Relaxed structures from a DFT study of these cases:
- a 2-atom Pt cluster on bare WC(0001), ending in W
- a single Pt adatom on bare WC(0001), ending in W
- a 3-atom Pt cluster on bare WC(0001), ending in W
- a 4-atom Pt cluster on bare WC(0001), ending in W
- a 5-atom Pt cluster on bare WC(0001), ending in W
- a 6-atom Pt cluster on bare WC(0001), ending in W

They can include metastable forms and reference structures, such as a clean host or a free molecule. Learned potentials proposed many of the starting structures, and made any amorphous part.

A slab (C36Pt6W48), relaxed in PBEsol with the first 36 atoms held:
90
Lattice="10.0706 0 0 -5.0353 8.7213 0 0 0 27" pbc="T T F"
W 0 0 2
W 5.035 0 2
W 2.518 1.454 2
W 7.553 1.454 2
W 0 2.907 2
W 5.035 2.907 2
W -2.518 4.361 2
W 2.518 4.361 2
W 0 5.814 2
W 5.035 5.814 2
W -2.518 7.268 2
W 2.518 7.268 2
C 1.678 0 3.416
C 6.714 0 3.416
C -0.839 1.454 3.416
C 4.196 1.454 3.416
C 1.678 2.907 3.416
C 6.714 2.907 3.416
C -0.839 4.361 3.416
C 4.196 4.361 3.416
C -3.357 5.814 3.416
C 1.678 5.814 3.416
C -0.839 7.268 3.416
C 4.196 7.268 3.416
W 0 0 4.833
W 5.035 0 4.833
W 2.518 1.454 4.833
W 7.553 1.454 4.833
W 0 2.907 4.833
W 5.035 2.907 4.833
W -2.518 4.361 4.833
W 2.518 4.361 4.833
W 0 5.814 4.833
W 5.035 5.814 4.833
W -2.518 7.268 4.833
W 2.518 7.268 4.833
C 1.679 -0.001 6.242
C 6.713 0 6.249
C 4.198 1.455 6.25
C 9.23 1.452 6.24
C 1.68 2.907 6.24
C 6.712 2.907 6.25
C -0.841 4.362 6.24
C 4.198 4.359 6.25
C 1.679 5.815 6.242
C 6.713 5.814 6.249
C -0.841 7.269 6.244
C 4.194 7.266 6.244
W 0.007 2.907 7.643
W 2.515 1.453 7.656
W 7.555 1.452 7.663
W 5.037 2.907 7.675
W -2.515 4.362 7.663
W 2.515 4.362 7.656
W 0.001 5.816 7.652
W 5.034 5.817 7.666
W -2.52 7.265 7.662
W 2.515 7.271 7.662
W -5.034 8.72 7.652
W -0.001 8.719 7.666
C 4.18 1.442 9.095
C -0.818 1.452 9.055
C 1.68 2.907 9.062
C 6.734 2.907 9.099
C -0.818 4.362 9.055
C 4.18 4.372 9.095
C -3.355 5.819 9.106
C 1.673 5.817 9.069
C -0.848 7.256 9.066
C 4.188 7.28 9.066
C -3.362 8.719 9.069
C 1.68 8.716 9.106
W 0.014 0.011 10.425
W 0.03 2.907 10.407
W 0.014 5.804 10.425
W 2.464 1.432 10.458
W 7.644 1.469 10.463
W 5.005 2.907 10.468
W -2.426 4.345 10.463
W 2.464 4.382 10.458
W 4.969 5.875 10.474
W -2.517 7.277 10.472
W 2.518 7.259 10.472
W -0.066 8.66 10.474
Pt 6.668 0.083 12.377
Pt 4.153 1.475 12.429
Pt 6.724 2.907 12.448
Pt 4.153 4.339 12.429
Pt 6.668 5.731 12.377
Pt 5.034 2.907 14.407
